Relaxed structures from a DFT study of one Ne atom in hydrogenated amorphous silicon carbonitride (SiCN:H) with 21% H (modelled as Si46N32C26H28)

They can include metastable forms, forms that only their symmetry keeps from distorting, and reference structures, such as a clean host or a free molecule. Many lattices were held, and may come from another functional. Learned potentials proposed many of the starting structures, and made any amorphous part.

A cell of the film with one added Ne (26 C, 28 H, 32 N, 1 Ne and 46 Si atoms), relaxed in r2SCAN+rVV10:
133
Lattice="11.2786 -0.0256 -0.1867 -0.0251 11.1966 0.0234 -0.1869 0.023 10.8884" pbc="T T T"
N 6.58 1.044 0.197
Si 1.894 2.654 0.222
H 0.14 6.122 0.22
Si 4.711 0.858 0.317
Si 3.648 5.729 0.269
Si 7.068 5.439 0.479
H 2.415 7.985 0.534
C 0.84 1.12 0.618
Si 0.45 4.712 0.584
C 3.456 7.671 0.706
H 1.534 0.308 0.903
Si 9.098 2.969 0.913
N 7.673 3.904 1.003
C 2.3 4.422 1.017
Si 6.958 8.325 1.028
N 7.678 9.934 1.004
H 5.186 4.139 1.05
C 5.258 5.245 1.118
N 10.444 4.015 1.392
N 7.795 6.826 1.405
H 10.527 10.364 1.409
Si 10.73 0.626 1.611
H 4.542 0.966 1.773
H 7.131 3.629 1.82
Si 7.507 0.212 1.859
C 8.96 1.381 1.951
N 5.77 8.514 2.25
H 2.567 1.282 2.358
Si 4.065 8.212 2.408
Si 2.637 3.926 2.785
Si 10.501 4.504 3.049
Si 5.191 5.471 2.99
C 2.726 2.072 3.085
Si 8.135 6.409 3.092
H 9.451 8.991 3.284
N 9.869 6.095 3.378
N 3.389 9.575 3.382
C -0.042 1.042 3.502
N 6.95 5.126 3.474
N 4.175 6.88 3.47
H 3.657 1.877 3.611
Si 9.572 1.782 3.7
C 1.003 4.163 3.741
N 4.082 4.344 3.685
C 6.74 10.799 3.667
Si 6.563 8.852 3.766
N 9.328 3.501 3.888
Si 1.177 2.271 4.062
C 10.045 8.998 4.21
Si 4.753 10.426 4.296
H 7.076 2.733 4.467
C 7.621 7.519 4.474
Si 10.76 10.739 4.518
Si 7.778 4.019 4.584
Si 10.599 7.202 4.556
Si 2.543 9.621 5.018
H 5.517 2.944 5.12
Si 4.315 7.41 5.114
C 5.388 8.911 5.121
C 9.407 0.709 5.208
N 0.908 6.843 5.16
Si 1.19 5.139 5.283
Si 7.692 0.027 5.357
H 5.906 1.214 5.36
H 10.547 3.757 5.432
Si 4.202 4.634 5.414
C 3.633 11.157 5.535
Si 8.808 8.414 5.577
N 5.174 6.017 5.698
C 0.96 10.41 5.673
N 1.34 2.118 5.766
H 4.093 2.432 5.904
C 4.941 3.128 6.033
Si 6.827 6.392 5.961
Si 2.046 0.625 6.103
N 6.592 1.093 6.103
C 11.108 4.413 6.115
N 2.712 5.009 6.118
C 2.961 8.148 6.12
N 9.783 7.054 6.17
C 7.862 4.877 6.322
C 7.911 9.75 6.519
Si 6.235 9.021 6.704
Si 9.683 5.371 6.802
Si 1.433 7.431 6.788
H 3.56 8.57 6.939
Si 9.777 1.011 7.031
Si 0.707 3.025 7.084
Si 5.902 2.175 7.276
N 6.686 7.467 7.331
Si 3.988 10.995 7.335
Si 0.621 10.237 7.548
H 8.448 1.266 7.556
N 5.09 9.762 7.7
N 10.757 2.187 7.778
N 0.647 8.572 7.81
N 10.261 10.711 7.806
C 2.177 0.165 7.936
Si 2.629 4.976 7.894
N 1.393 6.155 7.968
C 4.643 1.277 8.184
C 2.146 3.256 8.195
Si 8.676 10.021 8.207
Si 7.733 4.39 8.255
H -0.161 8.197 8.305
N 9.459 4.585 8.419
N 6.99 2.794 8.488
H 5.371 9.819 8.666
Si 2.969 1.703 8.754
H 4.351 6.37 8.933
H 1.143 6.524 8.881
H 5.142 0.782 9.015
Si 7.209 7.478 8.982
N 8.713 8.44 8.968
Si 10.208 3.166 9.103
H 1.606 3.553 9.103
H 3.448 8.607 9.134
H 5.989 5.684 9.241
N 7.628 11.079 9.232
H 4.545 4.64 9.325
C 3.816 5.464 9.259
C 7.061 5.674 9.482
Si 7.539 1.59 9.693
H 9.165 8.464 9.887
N 9.041 2.389 10.164
N 0.328 3.563 10.23
C 6.129 8.412 10.181
Si 4.278 8.75 10.349
H 0.356 0.89 10.47
N 3.181 1.851 10.501
Si 6.53 10.367 10.462
Ne 0.335 9.215 10.654
N 4.695 10.45 10.668

A cell of the film with one added Ne (26 C, 28 H, 32 N, 1 Ne and 46 Si atoms), relaxed in r2SCAN+rVV10:
133
Lattice="11.2786 -0.0256 -0.1867 -0.0251 11.1966 0.0234 -0.1869 0.023 10.8884" pbc="T T T"
N 6.561 1.029 0.196
Si 1.895 2.65 0.219
H 0.145 6.118 0.218
Si 4.687 0.819 0.291
Si 3.649 5.727 0.27
Si 7.074 5.447 0.471
H 2.414 7.995 0.516
C 0.844 1.117 0.615
Si 0.454 4.708 0.583
C 3.453 7.673 0.697
H 1.535 0.302 0.902
Si 9.101 2.972 0.908
N 7.689 3.923 1.002
H 5.198 4.147 1.047
C 2.303 4.419 1.014
Si 6.96 8.324 1.027
N 7.681 9.93 0.993
C 5.264 5.253 1.121
N 10.457 4.006 1.395
N 7.795 6.827 1.412
H 10.538 10.358 1.38
Si 10.73 0.623 1.602
H 4.453 0.816 1.736
Si 7.509 0.204 1.849
C 8.958 1.381 1.944
H 7.237 3.755 1.9
N 5.768 8.522 2.243
H 2.571 1.293 2.353
Si 4.064 8.218 2.401
Ne 5.816 2.389 2.746
Si 2.633 3.935 2.787
Si 10.508 4.508 3.048
Si 5.189 5.477 2.994
C 2.722 2.08 3.083
Si 8.136 6.405 3.096
H 9.452 8.99 3.275
N 9.872 6.097 3.381
N 3.386 9.575 3.378
C -0.044 1.04 3.495
N 6.958 5.109 3.482
N 4.182 6.892 3.468
H 3.639 1.875 3.628
Si 9.571 1.785 3.695
C 1.004 4.172 3.743
N 4.066 4.366 3.691
C 6.745 10.793 3.659
Si 6.562 8.853 3.763
N 9.337 3.506 3.887
Si 1.171 2.275 4.055
C 10.043 9.002 4.202
Si 4.749 10.426 4.29
C 7.618 7.517 4.474
Si 10.757 10.742 4.514
H 7.153 2.733 4.614
Si 7.807 4.034 4.62
Si 10.603 7.21 4.557
Si 2.538 9.623 5.014
H 5.55 2.976 5.118
Si 4.316 7.418 5.114
C 5.388 8.917 5.12
C 9.404 0.713 5.203
N 0.912 6.852 5.166
Si 1.192 5.148 5.286
Si 7.69 0.028 5.35
H 5.888 1.201 5.361
H 10.544 3.775 5.432
Si 4.199 4.643 5.416
C 3.627 11.164 5.526
Si 8.808 8.42 5.572
N 5.176 6.024 5.697
C 0.955 10.409 5.672
N 1.331 2.121 5.76
H 4.12 2.429 5.869
C 4.954 3.138 6.021
Si 6.828 6.403 5.966
Si 2.039 0.629 6.096
N 6.579 1.08 6.101
C 11.108 4.425 6.117
N 2.712 5.015 6.125
C 2.962 8.156 6.122
N 9.792 7.07 6.173
C 7.875 4.904 6.338
C 7.913 9.755 6.514
Si 6.234 9.031 6.704
Si 9.691 5.389 6.814
Si 1.436 7.44 6.798
H 3.564 8.581 6.937
Si 9.774 1.014 7.026
Si 0.702 3.03 7.079
Si 5.902 2.179 7.268
N 6.683 7.477 7.332
Si 3.985 11.005 7.325
H 8.444 1.265 7.55
Si 0.622 10.244 7.551
N 5.087 9.773 7.695
N 10.751 2.192 7.772
N 0.66 8.582 7.834
N 10.261 10.716 7.803
C 2.176 0.173 7.928
Si 2.627 4.979 7.898
N 1.393 6.161 7.975
C 4.638 1.288 8.173
C 2.139 3.26 8.19
Si 8.677 10.025 8.202
Si 7.739 4.394 8.255
H -0.157 8.211 8.319
N 9.466 4.592 8.427
N 6.991 2.796 8.481
Si 2.965 1.71 8.744
H 5.355 9.845 8.662
H 4.357 6.36 8.934
H 1.149 6.532 8.89
H 5.141 0.794 9.002
Si 7.216 7.479 8.979
N 8.719 8.443 8.962
Si 10.207 3.167 9.102
H 1.597 3.552 9.099
H 3.469 8.55 9.106
H 5.992 5.689 9.233
N 7.625 11.08 9.227
H 4.544 4.63 9.327
C 3.818 5.457 9.262
C 7.064 5.676 9.476
Si 7.531 1.589 9.691
H 9.175 8.469 9.88
N 9.034 2.391 10.161
N 0.328 3.557 10.23
C 6.137 8.4 10.18
Si 4.285 8.726 10.325
Si 6.528 10.358 10.449
H 0.361 0.887 10.466
N 3.177 1.846 10.489
N 4.69 10.43 10.611

A cell of the film with one added Ne (26 C, 28 H, 32 N, 1 Ne and 46 Si atoms), relaxed in r2SCAN+rVV10:
133
Lattice="11.2786 -0.0256 -0.1867 -0.0251 11.1966 0.0234 -0.1869 0.023 10.8884" pbc="T T T"
N 6.589 1.063 0.172
Si 1.906 2.685 0.219
H 0.122 6.135 0.222
Si 4.727 0.888 0.31
Si 3.588 5.805 0.33
Si 7.072 5.462 0.493
C 0.858 1.147 0.608
Si 0.436 4.726 0.587
H 2.388 8.081 0.551
C 3.422 7.74 0.728
H 1.551 0.332 0.89
Si 9.085 2.982 0.908
N 7.656 3.915 1.008
H 5.153 4.201 1.041
C 2.28 4.451 1.031
Si 6.957 8.34 1.023
N 7.681 9.946 0.99
C 5.244 5.306 1.117
N 10.435 4.021 1.394
N 7.803 6.849 1.409
H 10.556 10.376 1.357
Si 10.745 0.639 1.591
H 4.563 1.003 1.766
H 7.123 3.647 1.833
Si 7.522 0.217 1.852
C 8.969 1.387 1.94
N 5.769 8.526 2.247
H 2.574 1.284 2.358
Si 4.057 8.258 2.413
Si 2.621 3.934 2.777
Si 5.187 5.513 2.987
C 2.728 2.079 3.079
Si 10.499 4.504 3.053
Si 8.144 6.421 3.089
H 9.47 9 3.271
N 9.877 6.098 3.376
N 3.394 9.611 3.391
C -0.033 1.043 3.489
N 6.957 5.143 3.464
N 4.15 6.914 3.455
H 3.661 1.894 3.605
N 4.066 4.375 3.643
Si 9.579 1.784 3.693
C 1.002 4.165 3.746
C 6.76 10.8 3.658
Si 6.57 8.861 3.76
N 9.32 3.5 3.887
Si 1.181 2.273 4.059
C 10.064 9.005 4.196
Si 4.764 10.44 4.305
H 7.04 2.769 4.505
Si 10.616 7.209 4.542
C 7.637 7.534 4.468
Si 10.78 10.743 4.511
Si 7.773 4.034 4.588
H 5.241 2.681 4.958
Si 2.558 9.633 5.03
N 0.925 6.853 5.148
Si 4.317 7.416 5.101
C 5.396 8.916 5.116
C 9.428 0.706 5.202
Si 7.723 0.01 5.341
H 5.954 1.193 5.317
Si 1.211 5.149 5.284
H 10.56 3.769 5.417
Si 4.211 4.62 5.362
C 3.646 11.163 5.549
N 5.2 6.011 5.611
Si 8.83 8.422 5.567
C 0.973 10.417 5.679
N 1.342 2.119 5.763
C 4.877 3.035 5.924
Si 6.842 6.408 5.935
H 3.926 2.491 6.035
Si 2.059 0.632 6.107
N 6.617 1.065 6.078
C 11.119 4.42 6.104
N 2.742 5.023 6.13
C 2.973 8.151 6.127
N 9.809 7.071 6.162
C 7.883 4.902 6.318
C 7.927 9.742 6.513
Si 6.242 9.023 6.699
Si 9.702 5.388 6.793
Si 1.428 7.451 6.781
H 3.572 8.574 6.946
Si 9.788 1.016 7.027
Si 0.711 3.032 7.076
Si 5.915 2.158 7.207
N 6.669 7.46 7.327
Si 4.003 11.007 7.346
H 8.456 1.262 7.541
Si 0.634 10.256 7.558
Ne 5.311 4.716 7.742
N 5.106 9.773 7.699
N 10.761 2.198 7.775
N 0.67 8.593 7.83
N 10.271 10.719 7.808
C 2.192 0.184 7.942
Si 2.588 5.008 7.915
N 1.334 6.162 7.941
C 4.662 1.302 8.173
C 2.149 3.271 8.189
Si 8.684 10.027 8.202
Si 7.763 4.4 8.253
H -0.146 8.223 8.317
N 7.012 2.793 8.43
N 9.482 4.609 8.416
Si 2.986 1.726 8.749
H 5.381 9.788 8.668
H 1.089 6.533 8.856
H 5.173 0.831 9.011
H 4.3 6.383 9.039
Si 7.206 7.484 8.98
N 8.71 8.447 8.962
Si 10.216 3.182 9.099
H 1.6 3.547 9.1
H 3.446 8.633 9.138
N 7.636 11.088 9.219
H 6.002 5.712 9.329
C 3.683 5.528 9.362
H 4.358 4.677 9.523
C 7.084 5.685 9.504
Si 7.543 1.604 9.661
H 9.166 8.462 9.88
N 9.033 2.417 10.152
N 0.331 3.582 10.228
C 6.121 8.424 10.177
Si 4.269 8.779 10.356
H 0.376 0.92 10.458
N 3.199 1.888 10.493
Si 6.532 10.387 10.451
N 4.697 10.476 10.666

A cell of the film with one added Ne (26 C, 28 H, 32 N, 1 Ne and 46 Si atoms), relaxed in r2SCAN+rVV10:
133
Lattice="11.2786 -0.0256 -0.1867 -0.0251 11.1966 0.0234 -0.1869 0.023 10.8884" pbc="T T T"
N 6.6 1.06 0.182
Si 1.899 2.655 0.221
H 0.156 6.123 0.241
Si 4.732 0.892 0.326
Si 3.628 5.678 0.314
Si 7.068 5.438 0.472
H 2.407 7.967 0.524
C 0.848 1.121 0.602
Si 0.454 4.709 0.594
C 3.449 7.649 0.691
H 1.54 0.306 0.887
Si 9.102 2.97 0.908
N 7.678 3.907 0.996
Si 6.959 8.328 1.005
N 7.689 9.934 0.987
H 5.203 4.128 1.077
C 2.289 4.403 1.052
C 5.263 5.236 1.134
N 10.449 4.009 1.395
N 7.797 6.828 1.387
H 10.541 10.358 1.356
Si 10.735 0.621 1.586
Si 7.518 0.212 1.843
H 4.582 1.065 1.777
H 7.138 3.634 1.816
C 8.967 1.379 1.937
N 5.775 8.514 2.229
H 2.586 1.284 2.358
Si 4.07 8.212 2.384
Si 2.64 3.915 2.809
Si 10.511 4.501 3.05
Si 5.202 5.471 2.995
C 2.731 2.063 3.098
Si 8.145 6.412 3.075
H 9.468 8.978 3.267
N 3.402 9.595 3.336
N 9.879 6.094 3.369
N 4.18 6.885 3.45
C -0.04 1.031 3.479
N 6.964 5.129 3.471
H 3.654 1.865 3.637
C 6.747 10.805 3.645
Si 9.58 1.78 3.684
N 4.089 4.349 3.693
Si 6.573 8.858 3.742
C 1.004 4.152 3.753
N 9.338 3.498 3.885
Si 1.171 2.258 4.053
C 10.059 8.993 4.194
Si 4.761 10.436 4.271
H 7.084 2.735 4.455
C 7.632 7.526 4.453
Si 10.758 10.739 4.501
Si 7.79 4.018 4.577
Si 10.611 7.197 4.551
Si 2.526 9.646 4.949
H 5.548 2.966 5.129
Si 4.322 7.429 5.083
C 5.4 8.922 5.098
C 9.411 0.713 5.191
N 0.913 6.818 5.162
Si 7.697 0.036 5.338
H 5.905 1.221 5.348
Si 1.202 5.122 5.297
H 10.546 3.775 5.432
Si 4.216 4.644 5.419
C 3.634 11.163 5.508
Si 8.818 8.417 5.563
N 5.185 6.037 5.676
C 0.959 10.417 5.651
N 1.319 2.105 5.756
H 4.117 2.447 5.892
Si 6.845 6.4 5.937
C 4.963 3.143 6.037
C 2.938 8.186 6.03
Si 2.047 0.623 6.091
N 6.591 1.092 6.09
C 11.113 4.415 6.126
N 2.727 4.992 6.134
N 9.79 7.057 6.161
C 7.87 4.879 6.312
C 7.929 9.764 6.498
Si 6.259 9.033 6.677
Si 9.687 5.377 6.798
Si 1.461 7.429 6.77
H 3.51 8.694 6.809
Si 9.774 1.001 7.018
Si 0.686 3.004 7.073
Si 5.91 2.173 7.272
N 6.753 7.483 7.297
Si 3.998 10.994 7.31
H 8.439 1.231 7.536
Si 0.629 10.226 7.528
N 5.105 9.765 7.673
N 10.733 2.184 7.774
N 0.663 8.562 7.796
N 10.272 10.703 7.789
C 2.186 0.145 7.917
Si 2.645 4.916 7.918
N 1.496 6.179 7.984
Ne 4.28 7.239 7.965
C 4.644 1.273 8.173
C 2.115 3.208 8.174
Si 7.744 4.391 8.245
Si 8.683 10.026 8.195
H -0.141 8.185 8.298
N 9.467 4.595 8.416
N 7.006 2.793 8.476
H 5.363 9.767 8.647
Si 2.963 1.678 8.745
H 1.236 6.556 8.891
H 5.136 0.763 9.001
Si 7.22 7.487 8.966
N 8.719 8.451 8.97
Si 10.213 3.174 9.1
H 1.587 3.51 9.087
H 6.008 5.646 9.217
H 4.586 5.862 9.174
H 3.35 8.822 9.214
N 7.636 11.084 9.222
C 3.787 5.172 9.391
C 7.075 5.678 9.471
H 4.277 4.203 9.586
Si 7.553 1.595 9.684
H 9.165 8.491 9.892
N 9.05 2.396 10.159
N 0.336 3.572 10.227
C 6.112 8.426 10.155
Si 4.257 8.795 10.372
H 0.368 0.894 10.453
N 3.186 1.852 10.491
Si 6.534 10.38 10.453
N 4.714 10.473 10.726

A cell of the film with one added Ne (26 C, 28 H, 32 N, 1 Ne and 46 Si atoms), relaxed in r2SCAN+rVV10:
133
Lattice="10.6766 -0.1583 -0.1676 -0.1569 11.6929 0.0446 -0.16 0.0459 11.3852" pbc="T T T"
H 2.205 1.45 0.241
Si 6.571 5.178 0.194
H 1.852 7.65 0.21
Si 3.738 9.566 0.195
C 6.696 11.182 0.195
C 3.671 11.36 0.324
Ne 9.323 2.85 0.433
H 1.207 4.718 0.432
H 7.451 0.373 0.452
Si 4.709 2.999 0.514
N 5.63 6.675 0.463
H 1.415 11.104 0.796
H 10.521 7.005 1.25
C 9.474 7.332 1.268
H 6.992 3.115 1.388
C 6.17 3.844 1.379
Si 9.35 9.146 1.442
N 4.895 9.089 1.545
H 9.838 0.611 1.695
N 3.878 2.132 1.77
Si 6.155 10.329 1.817
Si 3.959 0.407 2.026
H 8.939 6.683 1.959
Si 4.988 7.392 1.958
H 2.608 8.046 1.978
Si 1.032 11.172 2.202
H 2.612 6.336 2.309
H 0.486 1.852 2.392
H 5.934 4.106 2.414
C 7.751 9.53 2.39
C 0.042 0.858 2.511
C 3.14 7.27 2.538
N 0.088 9.739 2.457
H 6.265 0.864 2.623
H 3.921 2.654 2.65
H 6.928 6.068 2.699
C 5.643 0.02 2.978
H 3.831 4.825 2.997
H 8.067 10.341 3.081
N 2.522 11.503 3.138
C 6.275 6.739 3.272
Si 7.385 8.264 3.713
H 1.388 4.353 3.813
Si 10.395 8.973 3.849
N 3.912 4.847 4.011
Si 10.262 0.409 4.091
H 8.57 1.954 4.095
H 0.955 8.393 4.23
N 9.058 7.878 4.254
N 8.685 0.987 4.399
Si 2.927 7.688 4.376
H 1.421 1.99 4.669
Si 5.219 5.85 4.666
N 9.987 10.405 4.673
H 6.229 1.998 4.791
Si 2.326 4.944 4.807
Si 2.96 11.189 4.816
N 6.46 9.134 4.9
Si 5.86 0.568 4.971
C 3.283 9.394 5.092
N 0.659 1.613 5.232
N 1.798 6.593 5.198
N 4.379 7.207 5.164
H 7.53 6.553 5.6
Si 4.916 8.729 5.592
N 4.257 0.504 5.708
Si 8.775 7.285 5.866
N 1.747 11.15 6.004
Si 8.632 0.859 6.125
H 9.45 3.011 6.138
H 2.091 2.993 6.198
Si 9.979 9.863 6.346
C 7.074 -0.078 6.438
C 2.482 3.994 6.362
C 5.552 5.24 6.417
Si 7.003 9.714 6.464
H 6.507 4.717 6.579
N 9.952 6.281 6.641
Si 0.865 7.087 6.585
N 0.642 8.819 6.599
Si 2.162 9.621 6.578
Si 1.042 0.709 6.665
N 8.8 2.486 6.725
C 8.549 8.846 6.935
C 10.059 -0.112 6.952
Si 4.281 3.986 7.051
H 7.695 6.014 7.305
C 5.548 8.845 7.343
Si 4.125 1.007 7.496
N 4.961 2.502 7.67
Si 5.573 6.871 7.716
Si 2.051 4.741 8.06
C 2.191 1.014 8.177
C 7.337 6.526 8.194
Si 6.956 0.331 8.298
C 1.45 6.483 8.255
C 2.784 9.541 8.325
Si 8.924 2.73 8.434
Si 10.236 6.001 8.406
N 3.643 4.574 8.481
Si 8.24 8.057 8.614
Si 4.599 9.812 8.615
Si 9.846 -0.075 8.748
N 9.128 4.456 8.77
C 5.02 11.616 8.778
N 7.367 1.973 8.877
N 10.134 1.607 9.101
Si 1.94 11.032 9.102
N 8.081 11.075 9.137
Si 2.61 7.769 9.203
Si 5.849 2.71 9.265
N 1.258 3.857 9.293
C 4.422 6.929 9.255
Si 1.147 2.142 9.403
Si 7.649 5.167 9.366
C 9.803 7.493 9.523
N 0.317 10.689 9.506
Si 4.385 5.16 9.824
C 6.059 4.416 9.853
C 7.294 8.406 10.238
N 4.7 9.339 10.301
Si 0.061 9.201 10.421
Si 5.545 7.853 10.461
Si 5.117 0.23 10.646
N 5.091 1.972 10.646
Si 7.76 10.172 10.592
C 1.913 8.533 10.914
N 1.635 2.206 11.04
Si 1.897 3.897 10.962
N 7.956 5.658 10.994
Si 8.617 7.214 10.976
N 3.565 4.347 11.182
N 9.393 9.811 11.239

A cell of the film with one added Ne (26 C, 28 H, 32 N, 1 Ne and 46 Si atoms), relaxed in r2SCAN+rVV10:
133
Lattice="10.6766 -0.1583 -0.1676 -0.1569 11.6929 0.0446 -0.16 0.0459 11.3852" pbc="T T T"
H 2.2 1.455 0.25
Si 6.573 5.177 0.194
H 1.853 7.649 0.209
Si 3.739 9.564 0.195
C 6.696 11.18 0.195
C 3.672 11.359 0.324
H 1.21 4.726 0.43
H 7.451 0.37 0.451
Si 4.71 2.998 0.514
N 5.633 6.673 0.463
H 1.414 11.107 0.795
H 10.518 6.997 1.258
C 9.472 7.332 1.27
H 7.002 3.109 1.367
C 6.178 3.837 1.374
Si 9.35 9.146 1.442
N 4.896 9.087 1.546
H 9.844 0.636 1.69
N 3.88 2.131 1.77
Si 6.155 10.328 1.817
Si 3.959 0.406 2.026
H 8.93 6.687 1.96
Si 4.99 7.391 1.958
H 2.61 8.044 1.977
Ne 9.542 3.932 2.074
Si 1.03 11.175 2.201
H 2.612 6.335 2.31
H 0.503 1.856 2.399
H 5.954 4.09 2.414
C 7.751 9.53 2.39
C 0.046 0.867 2.511
C 3.141 7.268 2.538
N 0.087 9.742 2.457
H 6.265 0.863 2.623
H 3.925 2.654 2.65
H 6.931 6.067 2.7
C 5.643 0.019 2.978
H 3.835 4.825 2.997
H 8.067 10.342 3.08
N 2.522 11.504 3.138
C 6.277 6.738 3.272
Si 7.387 8.265 3.713
H 1.395 4.35 3.813
Si 10.396 8.975 3.849
N 3.916 4.846 4.012
Si 10.263 0.414 4.09
H 8.572 1.96 4.098
H 0.956 8.396 4.23
N 9.06 7.879 4.255
N 8.687 0.991 4.399
Si 2.929 7.688 4.376
H 1.424 1.991 4.671
Si 5.221 5.85 4.667
N 9.989 10.408 4.673
H 6.229 1.997 4.79
Si 2.33 4.944 4.808
Si 2.96 11.189 4.816
N 6.461 9.134 4.9
Si 5.86 0.568 4.971
C 3.284 9.394 5.092
N 0.661 1.615 5.233
N 1.799 6.593 5.197
N 4.381 7.207 5.164
H 7.532 6.554 5.601
Si 4.917 8.729 5.592
N 4.257 0.504 5.708
Si 8.777 7.286 5.866
N 1.748 11.15 6.005
Si 8.633 0.86 6.126
H 9.452 3.012 6.143
H 2.093 2.993 6.199
Si 9.981 9.864 6.347
C 7.075 -0.078 6.438
C 2.484 3.994 6.362
C 5.554 5.241 6.417
Si 7.004 9.714 6.464
H 6.508 4.717 6.579
N 9.953 6.281 6.641
Si 0.867 7.088 6.585
N 0.643 8.819 6.598
Si 2.163 9.622 6.578
Si 1.043 0.709 6.666
N 8.802 2.486 6.729
C 8.551 8.846 6.935
C 10.06 -0.111 6.954
Si 4.283 3.986 7.051
H 7.697 6.013 7.305
C 5.549 8.844 7.343
Si 4.126 1.007 7.496
N 4.963 2.501 7.67
Si 5.575 6.871 7.716
Si 2.053 4.741 8.06
C 2.192 1.015 8.179
C 7.339 6.525 8.194
Si 6.957 0.33 8.298
C 1.452 6.483 8.255
C 2.785 9.541 8.325
Si 8.925 2.729 8.438
Si 10.238 6.001 8.406
N 3.645 4.574 8.482
Si 8.242 8.056 8.614
Si 4.6 9.812 8.615
Si 9.846 -0.075 8.75
N 9.13 4.456 8.77
C 5.02 11.616 8.777
N 7.367 1.972 8.877
N 10.133 1.607 9.108
Si 1.941 11.032 9.103
N 8.081 11.073 9.137
Si 2.612 7.769 9.203
Si 5.849 2.709 9.264
N 1.26 3.857 9.293
C 4.423 6.929 9.256
Si 1.147 2.143 9.407
Si 7.652 5.166 9.366
C 9.805 7.492 9.524
N 0.318 10.688 9.507
Si 4.387 5.16 9.825
C 6.06 4.416 9.852
C 7.295 8.404 10.239
N 4.701 9.338 10.302
Si 0.062 9.201 10.422
Si 5.546 7.852 10.461
Si 5.117 0.229 10.645
N 5.09 1.971 10.644
Si 7.761 10.171 10.592
C 1.914 8.532 10.914
N 1.635 2.21 11.044
Si 1.898 3.9 10.963
N 7.96 5.654 10.994
Si 8.62 7.211 10.977
N 3.567 4.347 11.183
N 9.394 9.81 11.239

A cell of the film with one added Ne (26 C, 28 H, 32 N, 1 Ne and 46 Si atoms), relaxed in r2SCAN+rVV10:
133
Lattice="10.6766 -0.1583 -0.1676 -0.1569 11.6929 0.0446 -0.16 0.0459 11.3852" pbc="T T T"
H 2.208 1.451 0.244
Si 6.576 5.178 0.196
H 1.855 7.649 0.21
Si 3.74 9.566 0.196
C 6.697 11.18 0.196
C 3.674 11.36 0.326
H 1.212 4.719 0.434
H 7.453 0.371 0.453
Si 4.715 2.999 0.516
N 5.634 6.674 0.465
H 1.415 11.111 0.796
H 10.523 7.004 1.256
C 9.476 7.333 1.271
H 7.009 3.115 1.372
C 6.182 3.84 1.378
Si 9.352 9.147 1.444
N 4.897 9.089 1.547
H 9.84 0.627 1.693
N 3.884 2.133 1.772
Si 6.156 10.329 1.818
Si 3.961 0.407 2.028
H 8.939 6.685 1.961
Si 4.991 7.392 1.959
H 2.611 8.045 1.978
Si 1.031 11.178 2.203
H 2.615 6.335 2.31
H 0.491 1.86 2.396
H 5.957 4.093 2.417
C 7.753 9.531 2.391
C 0.042 0.867 2.511
C 3.142 7.269 2.539
N 0.088 9.745 2.459
H 6.266 0.864 2.625
H 3.928 2.655 2.652
H 6.929 6.069 2.699
C 5.644 0.019 2.98
H 3.835 4.824 2.998
H 8.069 10.342 3.082
N 2.522 11.507 3.14
C 6.278 6.74 3.273
Si 7.388 8.265 3.714
H 1.392 4.352 3.815
Ne 8.845 4.472 3.849
Si 10.398 8.976 3.85
N 3.916 4.847 4.012
Si 10.262 0.413 4.091
H 8.566 1.954 4.097
H 0.958 8.396 4.229
N 9.061 7.88 4.256
N 8.685 0.987 4.402
Si 2.93 7.688 4.377
H 1.42 1.995 4.672
Si 5.222 5.85 4.667
N 9.99 10.408 4.675
H 6.231 1.998 4.791
Si 2.329 4.944 4.808
Si 2.961 11.191 4.817
N 6.463 9.134 4.902
Si 5.862 0.568 4.973
C 3.285 9.395 5.093
N 0.66 1.615 5.234
N 1.799 6.594 5.197
N 4.381 7.208 5.165
H 7.532 6.556 5.603
Si 4.918 8.73 5.593
N 4.259 0.506 5.709
Si 8.778 7.287 5.867
N 1.749 11.151 6.006
Si 8.634 0.859 6.128
H 9.455 3.01 6.142
H 2.096 2.993 6.2
Si 9.982 9.865 6.348
C 7.075 -0.078 6.441
C 2.486 3.994 6.363
C 5.556 5.241 6.418
Si 7.005 9.714 6.466
H 6.511 4.718 6.579
N 9.954 6.282 6.642
Si 0.868 7.088 6.585
N 0.644 8.82 6.599
Si 2.165 9.623 6.579
Si 1.044 0.71 6.666
N 8.803 2.486 6.729
C 8.552 8.847 6.937
C 10.061 -0.11 6.955
Si 4.284 3.987 7.052
H 7.698 6.014 7.307
C 5.55 8.845 7.344
Si 4.127 1.008 7.497
N 4.964 2.502 7.671
Si 5.577 6.871 7.717
Si 2.055 4.742 8.062
C 2.193 1.015 8.179
C 7.34 6.526 8.196
Si 6.958 0.33 8.3
C 1.453 6.483 8.255
C 2.787 9.542 8.326
Si 8.927 2.73 8.438
Si 10.239 6.002 8.407
N 3.647 4.575 8.482
Si 8.243 8.057 8.616
Si 4.601 9.812 8.616
Si 9.848 -0.074 8.751
N 9.131 4.457 8.77
C 5.021 11.616 8.779
N 7.369 1.973 8.878
N 10.135 1.608 9.108
Si 1.942 11.033 9.103
N 8.083 11.074 9.139
Si 2.613 7.769 9.204
Si 5.851 2.71 9.265
N 1.262 3.857 9.295
C 4.425 6.929 9.257
Si 1.15 2.143 9.406
Si 7.654 5.167 9.367
C 9.806 7.493 9.525
N 0.319 10.689 9.508
Si 4.389 5.161 9.826
C 6.062 4.417 9.854
C 7.297 8.405 10.24
N 4.702 9.339 10.303
Si 0.064 9.202 10.422
Si 5.548 7.852 10.463
Si 5.119 0.23 10.647
N 5.094 1.971 10.646
Si 7.762 10.171 10.593
C 1.915 8.533 10.915
N 1.64 2.207 11.043
Si 1.902 3.897 10.964
N 7.962 5.655 10.996
Si 8.622 7.213 10.978
N 3.571 4.347 11.185
N 9.396 9.81 11.24
